Relaxed point defects in ScVO4 (I41/a)

Each is one defect in a periodic cell, named by the atoms that it adds and removes. Nearby atoms may have rearranged, and its site needn't be the most stable one. Unless it was free, the lattice is the bulk crystal's, which may come from another functional.

One interstitial Cl atom (ClO64Sc16V16, charge +5), loosely relaxed in r2SCAN:
97
Lattice="-9.7023 0 0 0 -9.7023 0 -4.8512 -4.8512 10.6206" pbc="T T T"
O -8.453 -0.447 0.409
O -3.557 -0.401 0.414
O -1.053 -6.882 0.516
O -5.902 -6.796 0.483
O -8.599 -5.275 0.499
Cl -2.898 -3.653 0.546
O -5.94 -1.991 0.453
O -3.702 -4.917 0.625
O -1.223 -1.896 0.561
Sc -9.534 -8.589 1.243
Sc -4.815 -8.423 1.304
V -7.34 -6.182 1.271
Sc -9.614 -3.561 1.316
V -7.205 -1.203 1.338
Sc -5.434 -3.762 1.503
V -2.379 -0.988 1.482
O -3.452 -2.777 1.746
V -1.866 -6.395 1.901
O -6.406 -9.657 2.215
O -1.563 -9.376 2.18
O -8.086 -7.396 2.216
O -1.645 -4.71 2.221
O -8.027 -2.507 2.19
O -3.247 -7.333 2.288
O -6.721 -4.973 2.363
O -3.826 -9.967 2.947
O -10.77 -2.301 3.044
O -8.91 -9.699 3.068
O -5.635 -7.379 3.135
O -5.676 -2.521 3.149
O -10.528 -7.114 3.153
O -4.173 -4.857 3.186
O -9.033 -4.673 3.192
V -9.766 -10.903 3.972
V -4.86 -10.942 3.987
Sc -7.296 -8.516 3.969
Sc -2.418 -8.501 4.076
V -4.943 -6.099 4.07
Sc -2.499 -3.711 4.088
Sc -7.333 -3.627 4.079
V -9.62 -5.855 4.242
O -6.113 -10.109 4.82
O -8.551 -11.768 4.862
O -3.653 -11.813 4.855
O -10.969 -10.092 4.889
O -8.411 -6.878 4.871
O -6.2 -5.261 4.915
O -3.698 -7.003 5.013
O -11.086 -5.261 4.961
O -3.608 -9.39 5.636
O -8.444 -9.285 5.739
O -6.144 -7.636 5.71
O -8.625 -4.559 5.691
O -10.95 -7.685 5.763
O -3.644 -4.5 5.772
O -6.202 -2.854 5.769
O -11.045 -2.843 5.771
V -4.71 -8.273 6.386
Sc -7.336 -10.957 6.559
V -9.78 -3.611 6.648
V -4.877 -3.624 6.62
Sc -12.142 -10.904 6.66
V -9.691 -8.487 6.655
Sc -12.113 -6.05 6.697
Sc -7.304 -6.001 6.683
O -5.688 -9.61 7.374
O -8.915 -12.105 7.495
O -4.052 -12.084 7.513
O -10.519 -9.732 7.543
O -8.902 -7.206 7.531
O -4.01 -7.235 7.525
O -5.635 -4.861 7.533
O -10.533 -4.859 7.589
O -8.089 -9.818 8.343
O -11.309 -12.061 8.398
O -6.465 -12.009 8.421
O -12.962 -9.761 8.382
O -11.321 -7.206 8.435
O -6.43 -7.135 8.353
O -12.916 -4.894 8.432
O -8.061 -4.845 8.418
V -6.704 -8.814 8.588
Sc -9.737 -10.92 9.238
Sc -9.682 -6.017 9.233
V -12.034 -13.374 9.27
V -7.247 -13.273 9.298
Sc -4.711 -11.038 9.292
V -12.166 -8.479 9.254
Sc -4.846 -5.983 9.288
O -5.868 -9.331 9.966
O -8.302 -7.828 9.982
O -5.924 -14.059 10.139
O -13.421 -7.689 10.149
O -10.773 -14.115 10.182
O -13.216 -12.513 10.238
O -8.485 -12.441 10.193
O -10.96 -9.288 10.217

One interstitial Cl atom (ClO64Sc16V16, atomic moments summing to 0.9 μB), loosely relaxed in r2SCAN:
97
Lattice="-9.7023 0 0 0 -9.7023 0 -4.8512 -4.8512 10.6206" pbc="T T T"
O -1.292 -6.751 0.328
O -3.8 -5.243 0.449
O -3.629 -0.392 0.422
O -6.039 -6.877 0.451
O -8.627 -5.309 0.499
O -5.897 -1.969 0.465
O -1.075 -1.921 0.497
Sc -9.844 -8.189 1.219
V -7.272 -1.189 1.237
Sc -4.831 -8.504 1.291
V -7.291 -6.052 1.326
V -2.521 -6.001 1.312
Sc -4.877 -3.583 1.321
Sc -9.712 -3.592 1.374
V -2.38 -1.174 1.355
O -8.974 -9.914 1.904
O -7.994 -2.517 2.114
O -6.472 -9.618 2.158
O -1.72 -9.551 2.236
O -3.203 -7.322 2.18
O -6.481 -4.798 2.201
O -1.662 -4.784 2.174
O -3.221 -2.433 2.205
O -8.034 -7.31 2.252
O -4.043 -4.791 3.048
O -5.535 -7.277 3.074
O -10.502 -7.249 3.072
O -8.891 -4.803 3.147
O -5.623 -2.496 3.124
O -4.099 -9.619 3.158
O -10.542 -2.605 3.176
Cl -8.993 -9.65 3.487
Sc -2.453 -3.671 3.925
V -4.852 -10.925 4.009
Sc -2.424 -8.504 3.995
Sc -6.971 -8.344 4.026
V -9.654 -6.072 4.022
V -4.778 -6.019 4.004
Sc -7.219 -3.651 3.957
V -9.984 -11.373 4.593
O -3.509 -6.846 4.846
O -6.108 -5.309 4.84
O -3.596 -11.715 4.885
O -6.144 -10.146 4.886
O -8.382 -6.914 4.879
O -10.933 -5.263 4.871
O -8.341 -11.882 4.981
O -11.189 -10.134 5.005
O -3.613 -4.454 5.669
O -8.515 -9.372 5.835
O -3.678 -9.254 5.802
O -10.926 -7.691 5.769
O -6.044 -7.684 5.788
O -8.392 -4.531 5.798
O -10.905 -2.861 5.798
O -6.074 -2.909 5.771
Sc -12.11 -6.05 6.602
Sc -7.262 -10.965 6.654
Sc -12.214 -10.891 6.718
V -9.726 -8.508 6.713
Sc -7.241 -6.107 6.667
V -9.599 -3.739 6.714
V -4.81 -3.662 6.66
V -4.846 -8.486 6.762
O -4.131 -12.011 7.499
O -4.008 -7.171 7.539
O -10.476 -4.959 7.516
O -5.649 -4.932 7.514
O -8.948 -12.083 7.558
O -10.578 -9.727 7.616
O -5.728 -9.748 7.575
O -8.872 -7.256 7.56
O -12.929 -4.725 8.188
O -6.509 -12.099 8.397
O -8.119 -9.8 8.439
O -13.018 -9.73 8.383
O -11.33 -7.182 8.439
O -6.447 -7.219 8.4
O -8.103 -4.842 8.373
O -11.419 -12.065 8.455
Sc -4.824 -6.048 9.248
V -12.143 -13.39 9.329
V -7.283 -13.329 9.32
Sc -9.766 -10.927 9.319
Sc -4.884 -10.882 9.287
V -12.144 -8.481 9.261
V -7.292 -8.502 9.25
Sc -9.671 -6.078 9.328
O -10.715 -14.074 10.072
O -5.981 -14.105 10.175
O -13.449 -12.544 10.174
O -8.549 -12.514 10.174
O -10.948 -9.283 10.208
O -6.045 -9.214 10.182
O -13.423 -7.782 10.153
O -8.494 -7.696 10.182
O -12.979 -5.373 10.507

One interstitial Cl atom (ClO64Sc16V16, charge +2, atomic moments summing to 1 μB), loosely relaxed in r2SCAN:
97
Lattice="-9.7023 0 0 0 -9.7023 0 -4.8512 -4.8512 10.6206" pbc="T T T"
O -8.562 -0.209 0.327
O -5.982 -6.938 0.423
O -1.178 -6.743 0.374
O -3.756 -5.295 0.445
O -8.583 -5.153 0.371
O -5.99 -2.128 0.42
O -3.722 -0.436 0.424
O -1.191 -1.939 0.569
V -7.031 -0.821 0.922
Sc -9.737 -8.242 1.21
V -7.234 -5.961 1.191
Sc -4.757 -8.438 1.337
V -2.481 -6.074 1.298
Sc -9.82 -3.702 1.259
Sc -4.867 -3.658 1.337
V -2.511 -1.179 1.396
O -8.033 -7.123 2.128
O -6.366 -9.571 2.169
O -1.614 -9.601 2.224
O -3.165 -7.38 2.203
O -1.702 -4.82 2.174
O -6.532 -4.735 2.184
O -3.244 -2.515 2.229
O -8.08 -2.008 2.232
Cl -9.283 -10.692 2.643
O -8.777 -9.268 2.931
O -3.973 -9.731 3.09
O -10.451 -7.259 3.055
O -5.586 -7.332 3.119
O -4.124 -4.906 3.081
O -8.912 -4.686 3.093
O -5.637 -2.512 3.145
O -10.607 -2.806 3.305
V -4.799 -10.963 4
Sc -2.338 -8.506 3.974
V -9.648 -6.005 3.956
Sc -2.593 -3.825 3.978
Sc -7.145 -8.423 4.057
V -4.837 -6.126 4.073
Sc -7.199 -3.693 4.052
V -10.058 -11.648 4.696
O -8.381 -6.842 4.815
O -10.96 -5.295 4.848
O -8.355 -11.755 4.913
O -3.537 -11.766 4.901
O -10.927 -10.187 4.886
O -6.048 -10.104 4.854
O -3.506 -6.912 4.868
O -6.108 -5.269 4.896
O -8.366 -9.269 5.743
O -6.041 -7.641 5.725
O -3.527 -9.296 5.761
O -10.904 -7.751 5.756
O -8.396 -4.49 5.773
O -3.619 -4.511 5.766
O -6.068 -2.828 5.774
O -10.867 -2.883 5.942
Sc -7.225 -10.87 6.639
V -9.66 -8.555 6.645
V -4.778 -8.458 6.616
Sc -12.091 -6.116 6.623
Sc -7.262 -6.078 6.626
Sc -12.168 -10.882 6.716
V -4.83 -3.628 6.665
V -9.481 -3.833 6.978
O -4.046 -12.042 7.525
O -10.463 -9.839 7.504
O -5.64 -9.657 7.514
O -8.885 -7.277 7.542
O -4.07 -7.174 7.513
O -8.824 -12.041 7.601
O -10.562 -5.072 7.582
O -5.721 -4.82 7.563
O -8.226 -4.806 8.317
O -11.305 -12.166 8.448
O -6.448 -11.979 8.405
O -12.925 -9.694 8.407
O -8.063 -9.746 8.388
O -11.36 -7.323 8.444
O -6.512 -7.105 8.434
O -12.985 -4.828 8.386
V -7.275 -13.269 9.202
V -7.311 -8.436 9.228
V -12.206 -13.322 9.317
Sc -9.687 -10.917 9.301
Sc -4.878 -10.797 9.256
Sc -9.708 -6.161 9.269
Sc -4.902 -6.014 9.295
V -12.178 -8.484 9.402
O -6.085 -14.066 10.14
O -13.431 -12.398 10.124
O -6.052 -9.186 10.148
O -10.957 -14.293 10.227
O -8.496 -12.544 10.181
O -10.928 -9.391 10.229
O -8.551 -7.734 10.18
O -13.445 -7.59 10.215

One interstitial Cl atom (ClO64Sc16V16, charge +4, atomic moments summing to 0.9 μB), loosely relaxed in r2SCAN:
97
Lattice="-9.7023 0 0 0 -9.7023 0 -4.8512 -4.8512 10.6206" pbc="T T T"
O -8.538 -0.188 0.348
O -6.002 -6.95 0.417
O -1.19 -6.731 0.362
O -3.766 -5.308 0.449
O -8.591 -5.172 0.378
O -6.021 -2.119 0.445
O -3.694 -0.451 0.414
O -1.175 -1.94 0.599
V -6.962 -0.751 0.853
Sc -9.755 -8.206 1.207
V -7.249 -5.977 1.199
Sc -4.727 -8.419 1.328
V -2.484 -6.069 1.302
Sc -9.825 -3.727 1.255
Sc -4.875 -3.682 1.338
V -2.514 -1.2 1.41
O -8.031 -7.152 2.145
O -6.381 -9.577 2.16
O -1.567 -9.6 2.217
O -3.142 -7.398 2.203
O -1.705 -4.824 2.186
O -6.537 -4.747 2.182
O -3.255 -2.532 2.23
O -8.137 -1.949 2.207
Cl -9.265 -10.676 2.65
O -3.94 -9.748 3.049
O -8.773 -9.304 2.973
O -10.445 -7.263 3.055
O -5.568 -7.345 3.116
O -4.136 -4.921 3.078
O -8.906 -4.678 3.107
O -5.66 -2.506 3.124
O -10.622 -2.802 3.321
V -4.791 -10.968 3.98
Sc -2.333 -8.498 3.985
V -9.652 -6.007 3.957
Sc -2.612 -3.85 3.983
Sc -7.165 -3.705 4.03
Sc -7.132 -8.385 4.08
V -4.84 -6.135 4.086
V -10.099 -11.682 4.724
O -6.037 -10.1 4.824
O -8.386 -6.821 4.833
O -3.545 -11.767 4.892
O -8.387 -11.75 4.891
O -10.927 -10.203 4.873
O -3.498 -6.905 4.873
O -10.954 -5.296 4.861
O -6.124 -5.278 4.901
O -8.363 -9.265 5.724
O -3.526 -9.294 5.748
O -6.026 -7.639 5.731
O -10.901 -7.756 5.758
O -8.427 -4.47 5.781
O -3.631 -4.511 5.768
O -6.088 -2.832 5.763
O -10.865 -2.907 5.982
Sc -7.217 -10.857 6.617
V -9.657 -8.556 6.642
V -4.762 -8.46 6.626
Sc -12.096 -6.113 6.625
Sc -7.234 -6.107 6.647
Sc -12.186 -10.877 6.725
V -4.845 -3.625 6.661
V -9.448 -3.858 6.972
O -4.063 -12.041 7.523
O -10.463 -9.84 7.496
O -5.647 -9.66 7.503
O -8.874 -7.278 7.543
O -4.063 -7.17 7.524
O -8.848 -12.07 7.593
O -10.545 -5.038 7.593
O -5.72 -4.818 7.573
O -8.226 -4.803 8.303
O -11.33 -12.141 8.449
O -6.466 -11.983 8.398
O -8.07 -9.757 8.378
O -12.935 -9.677 8.395
O -6.511 -7.104 8.446
O -12.965 -4.819 8.397
O -11.349 -7.299 8.453
V -7.255 -13.272 9.215
Sc -4.886 -10.786 9.242
V -7.321 -8.446 9.22
V -12.221 -13.292 9.321
Sc -9.703 -10.906 9.305
Sc -9.668 -6.178 9.252
Sc -4.895 -6.021 9.3
V -12.179 -8.472 9.394
O -13.452 -12.389 10.12
O -6.064 -9.185 10.146
O -10.919 -14.285 10.212
O -6.07 -14.062 10.151
O -8.5 -12.553 10.171
O -10.932 -9.374 10.224
O -8.559 -7.746 10.187
O -13.438 -7.589 10.233

One interstitial Cl atom (ClO64Sc16V16, charge +5), loosely relaxed in HSE06:
97
Lattice="-9.7023 0 0 0 -9.7023 0 -4.8512 -4.8512 10.6206" pbc="T T T"
O -8.465 -0.465 0.418
O -3.553 -0.411 0.438
O -1.046 -6.882 0.542
O -5.917 -6.78 0.482
O -8.593 -5.29 0.506
Cl -2.919 -3.644 0.549
O -5.961 -1.968 0.459
O -3.721 -4.887 0.64
O -1.235 -1.891 0.579
Sc -9.533 -8.6 1.242
Sc -4.82 -8.408 1.298
V -7.341 -6.179 1.278
Sc -9.604 -3.564 1.319
V -7.215 -1.199 1.338
Sc -5.45 -3.741 1.501
V -2.378 -0.987 1.483
O -3.449 -2.788 1.728
V -1.856 -6.4 1.91
O -6.429 -9.652 2.198
O -1.571 -9.384 2.169
O -8.074 -7.402 2.197
O -1.649 -4.725 2.225
O -8.012 -2.512 2.177
O -3.231 -7.331 2.278
O -6.732 -4.966 2.351
O -3.841 -9.97 2.96
O -8.925 -9.696 3.08
O -5.626 -7.373 3.142
O -10.755 -2.308 3.056
O -10.53 -7.107 3.161
O -4.181 -4.865 3.211
O -9.033 -4.672 3.21
O -5.668 -2.524 3.156
V -4.854 -10.953 3.984
V -9.767 -10.902 3.968
Sc -7.292 -8.514 3.969
Sc -2.421 -8.505 4.088
V -4.942 -6.101 4.071
Sc -2.493 -3.717 4.117
Sc -7.327 -3.628 4.095
V -9.621 -5.851 4.233
O -8.545 -11.751 4.845
O -3.646 -11.806 4.842
O -6.098 -10.12 4.806
O -10.969 -10.108 4.875
O -8.416 -6.856 4.856
O -6.195 -5.277 4.91
O -3.7 -6.998 5.011
O -11.078 -5.272 4.962
O -3.597 -9.374 5.651
O -8.439 -9.266 5.748
O -6.136 -7.65 5.716
O -8.62 -4.547 5.698
O -10.945 -7.703 5.769
O -3.639 -4.482 5.794
O -11.033 -2.853 5.787
O -6.198 -2.864 5.783
V -4.707 -8.268 6.38
Sc -7.339 -10.956 6.552
V -9.772 -3.613 6.648
V -4.878 -3.625 6.63
Sc -12.139 -10.904 6.661
V -9.687 -8.486 6.653
Sc -12.104 -6.052 6.694
Sc -7.3 -6.006 6.686
O -5.686 -9.6 7.366
O -8.927 -12.102 7.477
O -4.065 -12.082 7.507
O -10.501 -9.734 7.526
O -8.919 -7.201 7.514
O -4.018 -7.232 7.501
O -5.621 -4.863 7.527
O -10.518 -4.859 7.577
O -11.321 -12.067 8.404
O -6.473 -12.016 8.429
O -12.948 -9.764 8.395
O -8.07 -9.819 8.351
O -11.34 -7.208 8.442
O -6.431 -7.155 8.354
O -12.898 -4.899 8.445
O -8.049 -4.841 8.423
V -6.692 -8.825 8.581
Sc -9.746 -10.92 9.22
Sc -9.691 -6.007 9.217
V -12.038 -13.374 9.269
V -7.248 -13.271 9.298
Sc -4.706 -11.044 9.293
V -12.173 -8.475 9.255
Sc -4.851 -5.98 9.283
O -5.874 -9.339 9.949
O -8.3 -7.82 9.989
O -5.93 -14.053 10.127
O -13.43 -7.705 10.138
O -10.775 -14.098 10.166
O -13.224 -12.534 10.225
O -8.491 -12.457 10.173
O -10.968 -9.263 10.209

One interstitial Cl atom (ClO64Sc16V16, charge +4, atomic moments summing to 0.9 μB), loosely relaxed in HSE06:
97
Lattice="-9.7023 0 0 0 -9.7023 0 -4.8512 -4.8512 10.6206" pbc="T T T"
O -6.015 -6.909 0.425
O -1.214 -6.734 0.369
O -8.603 -5.212 0.403
O -6.019 -2.071 0.446
O -3.678 -0.442 0.427
O -8.519 -0.195 0.353
O -3.785 -5.295 0.459
O -1.169 -1.931 0.618
V -6.904 -0.671 0.78
Sc -9.798 -8.215 1.212
V -7.267 -5.994 1.228
Sc -9.846 -3.759 1.235
Sc -4.702 -8.388 1.348
V -2.499 -6.045 1.288
Sc -4.895 -3.653 1.349
V -2.496 -1.165 1.419
O -6.356 -9.567 2.122
O -8.022 -7.202 2.129
O -1.566 -9.582 2.21
O -3.137 -7.347 2.204
O -6.553 -4.759 2.186
O -1.724 -4.82 2.176
O -3.25 -2.494 2.222
O -8.141 -1.966 2.198
Cl -9.205 -10.721 2.617
O -8.723 -9.401 3.005
O -3.95 -9.721 3.066
O -10.416 -7.276 3.072
O -5.559 -7.336 3.131
O -4.152 -4.89 3.088
O -8.922 -4.71 3.126
O -5.667 -2.51 3.126
O -10.616 -2.791 3.349
V -4.796 -10.962 3.95
Sc -2.323 -8.514 3.965
V -9.653 -6.022 3.976
Sc -2.618 -3.838 3.973
Sc -7.114 -8.375 4.104
V -4.818 -6.125 4.069
Sc -7.144 -3.738 4.051
V -10.108 -11.703 4.757
O -6.036 -10.123 4.806
O -8.371 -6.819 4.833
O -8.401 -11.754 4.862
O -3.579 -11.748 4.875
O -10.93 -10.231 4.88
O -3.491 -6.882 4.852
O -10.951 -5.308 4.853
O -6.096 -5.306 4.91
O -8.367 -9.269 5.737
O -3.524 -9.268 5.771
O -10.888 -7.77 5.753
O -6.023 -7.677 5.759
O -8.408 -4.473 5.801
O -3.618 -4.49 5.77
O -6.106 -2.862 5.782
O -10.863 -2.915 5.999
Sc -7.212 -10.865 6.609
V -9.654 -8.556 6.635
V -4.759 -8.476 6.649
Sc -12.09 -6.114 6.609
Sc -12.197 -10.866 6.732
Sc -7.209 -6.129 6.651
V -4.847 -3.64 6.651
V -9.407 -3.874 6.997
O -4.077 -12.066 7.51
O -10.458 -9.817 7.496
O -5.634 -9.689 7.499
O -8.88 -7.279 7.528
O -4.071 -7.178 7.52
O -8.872 -12.068 7.589
O -10.527 -5.035 7.573
O -5.688 -4.839 7.561
O -8.218 -4.784 8.313
O -6.489 -11.998 8.41
O -8.058 -9.754 8.391
O -12.935 -9.688 8.404
O -12.95 -4.824 8.399
O -11.365 -12.116 8.459
O -11.364 -7.277 8.454
O -6.52 -7.119 8.457
V -7.267 -13.257 9.243
Sc -4.899 -10.791 9.246
V -7.333 -8.45 9.228
Sc -9.66 -6.184 9.232
V -12.262 -13.268 9.292
Sc -9.722 -10.879 9.315
Sc -4.9 -6.034 9.3
V -12.185 -8.462 9.368
O -6.079 -14.058 10.139
O -13.495 -12.411 10.095
O -6.08 -9.189 10.147
O -10.905 -14.233 10.172
O -8.509 -12.535 10.176
O -10.945 -9.319 10.211
O -8.571 -7.753 10.164
O -13.445 -7.625 10.214

One interstitial Cl atom (ClO64Sc16V16, charge +3), loosely relaxed in HSE06:
97
Lattice="-9.7023 0 0 0 -9.7023 0 -4.8512 -4.8512 10.6206" pbc="T T T"
O -8.524 -0.229 0.335
O -5.992 -6.911 0.43
O -1.185 -6.75 0.385
O -8.59 -5.191 0.388
O -3.706 -0.446 0.421
O -3.754 -5.301 0.454
O -5.999 -2.093 0.452
O -1.178 -1.943 0.567
V -6.975 -0.772 0.886
Sc -9.749 -8.247 1.225
V -7.245 -5.965 1.21
Sc -9.829 -3.733 1.244
Sc -4.729 -8.415 1.326
V -2.48 -6.07 1.294
Sc -4.857 -3.66 1.342
V -2.492 -1.182 1.38
O -6.379 -9.55 2.13
O -8.017 -7.13 2.13
O -1.643 -9.604 2.212
O -3.159 -7.362 2.197
O -1.713 -4.831 2.17
O -6.542 -4.723 2.169
O -3.23 -2.502 2.208
O -8.067 -1.942 2.255
Cl -9.242 -10.695 2.639
O -8.757 -9.298 2.939
O -4.012 -9.713 3.104
O -10.438 -7.266 3.062
O -5.58 -7.332 3.134
O -4.145 -4.895 3.092
O -8.912 -4.695 3.124
O -5.619 -2.498 3.143
O -10.613 -2.812 3.322
V -4.799 -10.951 4.001
Sc -2.349 -8.507 3.964
V -9.659 -6.013 3.957
Sc -2.608 -3.825 3.971
Sc -7.155 -3.684 4.026
Sc -7.159 -8.398 4.09
V -4.843 -6.123 4.067
V -10.07 -11.649 4.681
O -6.07 -10.117 4.834
O -8.398 -6.814 4.83
O -8.383 -11.772 4.927
O -3.545 -11.747 4.888
O -10.932 -10.204 4.87
O -3.516 -6.889 4.859
O -10.95 -5.304 4.852
O -6.12 -5.287 4.887
O -6.047 -7.663 5.75
O -8.38 -9.26 5.755
O -3.539 -9.281 5.77
O -10.912 -7.77 5.762
O -8.412 -4.469 5.816
O -3.61 -4.485 5.776
O -6.081 -2.851 5.778
O -10.832 -2.882 5.959
Sc -7.22 -10.866 6.626
V -9.668 -8.55 6.642
V -4.779 -8.468 6.629
Sc -12.095 -6.116 6.607
Sc -7.233 -6.113 6.649
Sc -12.18 -10.88 6.715
V -4.837 -3.633 6.657
V -9.456 -3.838 6.952
O -4.074 -12.049 7.509
O -10.454 -9.831 7.498
O -5.627 -9.676 7.504
O -8.897 -7.27 7.526
O -4.07 -7.187 7.509
O -8.862 -12.076 7.604
O -10.528 -5.027 7.574
O -5.688 -4.837 7.552
O -8.213 -4.794 8.313
O -6.478 -12 8.413
O -8.053 -9.753 8.397
O -12.918 -9.704 8.41
O -6.521 -7.125 8.444
O -12.953 -4.832 8.4
O -11.348 -12.159 8.462
O -11.365 -7.291 8.454
V -7.268 -13.273 9.229
V -7.316 -8.453 9.234
V -12.223 -13.315 9.317
Sc -9.707 -10.898 9.316
Sc -4.879 -10.812 9.256
Sc -9.671 -6.161 9.255
Sc -4.895 -6.037 9.296
V -12.177 -8.477 9.37
O -6.078 -14.067 10.134
O -13.456 -12.431 10.115
O -6.061 -9.196 10.142
O -10.939 -14.282 10.213
O -8.502 -12.549 10.171
O -10.927 -9.339 10.207
O -8.56 -7.751 10.16
O -13.434 -7.623 10.206

One interstitial Cl atom (ClO64Sc16V16, charge +2, atomic moments summing to 0.9 μB), loosely relaxed in HSE06:
97
Lattice="-9.7023 0 0 0 -9.7023 0 -4.8512 -4.8512 10.6206" pbc="T T T"
O -8.54 -0.225 0.341
O -5.976 -6.915 0.426
O -1.173 -6.737 0.393
O -8.579 -5.177 0.377
O -6.012 -2.101 0.449
O -3.716 -0.442 0.429
O -3.749 -5.297 0.451
O -1.195 -1.935 0.572
V -6.998 -0.788 0.896
Sc -9.746 -8.239 1.226
V -7.235 -5.966 1.197
Sc -9.825 -3.722 1.245
Sc -4.734 -8.42 1.328
V -2.477 -6.062 1.295
Sc -4.867 -3.663 1.352
V -2.505 -1.173 1.39
O -6.387 -9.563 2.134
O -8.014 -7.135 2.106
O -1.642 -9.591 2.21
O -3.158 -7.358 2.195
O -1.719 -4.814 2.164
O -6.541 -4.746 2.182
O -3.24 -2.498 2.214
O -8.081 -1.948 2.242
Cl -9.258 -10.689 2.644
O -8.766 -9.289 2.938
O -4.012 -9.719 3.095
O -5.578 -7.346 3.125
O -10.435 -7.246 3.071
O -4.126 -4.893 3.082
O -8.927 -4.71 3.092
O -5.64 -2.513 3.15
O -10.606 -2.808 3.32
V -4.815 -10.964 3.987
Sc -2.346 -8.506 3.968
V -4.825 -6.131 4.045
V -9.65 -6.001 3.977
Sc -2.597 -3.811 3.984
Sc -7.152 -8.415 4.092
Sc -7.217 -3.73 4.103
V -10.079 -11.655 4.7
O -6.068 -10.124 4.831
O -3.508 -6.89 4.848
O -8.382 -6.849 4.805
O -10.956 -5.292 4.847
O -8.386 -11.771 4.922
O -3.558 -11.743 4.882
O -10.93 -10.192 4.867
O -6.076 -5.302 4.885
O -6.045 -7.67 5.745
O -8.378 -9.274 5.757
O -3.536 -9.274 5.772
O -10.906 -7.763 5.757
O -8.351 -4.509 5.775
O -3.604 -4.483 5.779
O -6.065 -2.848 5.789
O -10.886 -2.859 5.938
Sc -7.239 -10.887 6.648
V -9.664 -8.552 6.638
V -4.785 -8.464 6.628
Sc -12.082 -6.109 6.62
Sc -7.266 -6.062 6.615
Sc -12.172 -10.877 6.698
V -4.824 -3.628 6.666
V -9.472 -3.825 7.003
O -4.047 -12.046 7.516
O -10.458 -9.823 7.499
O -5.624 -9.676 7.504
O -8.9 -7.279 7.524
O -4.078 -7.183 7.509
O -8.828 -12.018 7.605
O -10.551 -5.097 7.57
O -5.685 -4.828 7.552
O -8.203 -4.801 8.325
O -11.307 -12.184 8.446
O -6.451 -11.993 8.42
O -12.916 -9.71 8.413
O -8.047 -9.729 8.404
O -12.97 -4.832 8.409
O -11.376 -7.328 8.461
O -6.525 -7.115 8.45
V -7.27 -13.269 9.215
V -7.315 -8.432 9.246
Sc -9.696 -6.152 9.229
V -12.212 -13.318 9.309
Sc -9.679 -10.905 9.291
Sc -4.876 -10.806 9.253
Sc -4.907 -6.03 9.29
V -12.184 -8.494 9.392
O -6.082 -14.058 10.13
O -13.435 -12.425 10.113
O -6.053 -9.186 10.144
O -10.951 -14.282 10.216
O -8.49 -12.549 10.176
O -10.925 -9.353 10.222
O -8.567 -7.739 10.168
O -13.443 -7.614 10.209

One interstitial Cl atom (ClO64Sc16V16, charge +1), loosely relaxed in HSE06:
97
Lattice="-9.7023 0 0 0 -9.7023 0 -4.8512 -4.8512 10.6206" pbc="T T T"
O -1.279 -6.732 0.353
O -3.649 -0.409 0.431
O -6.036 -6.863 0.452
O -8.61 -5.315 0.483
O -3.778 -5.257 0.468
O -5.923 -1.959 0.482
O -1.065 -1.925 0.533
Sc -9.822 -8.213 1.177
V -7.292 -1.177 1.249
Sc -4.837 -8.509 1.277
V -7.287 -6.055 1.318
V -2.505 -5.995 1.328
Sc -9.674 -3.636 1.302
Sc -4.878 -3.579 1.306
V -2.392 -1.177 1.342
O -8.993 -9.895 1.997
O -6.49 -9.615 2.149
O -8.016 -2.506 2.114
O -1.75 -9.585 2.245
O -8.019 -7.294 2.236
O -3.189 -7.318 2.173
O -6.499 -4.795 2.185
O -1.669 -4.752 2.179
O -3.193 -2.434 2.21
O -4.07 -4.802 3.049
O -5.527 -7.288 3.084
O -10.479 -7.246 3.068
O -5.613 -2.5 3.125
O -4.125 -9.62 3.176
O -8.908 -4.784 3.152
O -10.523 -2.547 3.218
Cl -8.991 -9.625 3.553
Sc -7.214 -3.661 3.922
Sc -2.548 -3.72 3.932
V -4.865 -10.923 4.007
Sc -2.427 -8.492 3.969
Sc -6.973 -8.344 4.034
V -9.654 -6.066 4.01
V -4.785 -6.039 3.998
V -10.078 -11.487 4.611
O -3.502 -6.831 4.828
O -6.092 -5.318 4.824
O -3.609 -11.701 4.877
O -6.158 -10.165 4.879
O -8.383 -6.879 4.861
O -10.917 -5.247 4.872
O -8.455 -11.868 4.996
O -11.147 -10.185 4.992
O -3.611 -4.44 5.672
O -3.656 -9.24 5.809
O -10.921 -7.718 5.765
O -6.031 -7.698 5.791
O -8.338 -4.513 5.819
O -6.106 -2.908 5.762
O -10.916 -2.846 5.804
O -8.512 -9.349 5.855
Sc -12.097 -6.055 6.597
V -4.836 -3.651 6.628
Sc -7.256 -10.931 6.679
V -9.721 -8.501 6.716
Sc -7.226 -6.116 6.683
V -9.549 -3.755 6.713
Sc -12.227 -10.884 6.751
V -4.825 -8.486 6.754
O -4.146 -12.033 7.482
O -4.013 -7.171 7.526
O -10.433 -4.949 7.492
O -5.616 -4.919 7.497
O -8.954 -12.105 7.554
O -10.557 -9.735 7.596
O -5.704 -9.745 7.558
O -8.88 -7.25 7.555
O -12.872 -4.748 8.208
O -6.528 -12.096 8.405
O -13.002 -9.728 8.385
O -11.331 -7.187 8.433
O -6.451 -7.212 8.408
O -8.076 -4.854 8.396
O -11.43 -12.064 8.46
O -8.099 -9.794 8.452
V -12.129 -8.477 9.25
V -7.288 -8.492 9.25
V -12.144 -13.383 9.322
V -7.289 -13.325 9.317
Sc -9.762 -10.925 9.323
Sc -4.886 -10.885 9.281
Sc -9.676 -6.077 9.339
Sc -4.818 -6.047 9.252
O -10.739 -14.074 10.062
O -13.401 -7.782 10.131
O -5.996 -14.097 10.171
O -13.458 -12.544 10.151
O -8.552 -12.53 10.166
O -10.933 -9.262 10.184
O -6.038 -9.202 10.158
O -8.488 -7.705 10.176
O -13.017 -5.361 10.557
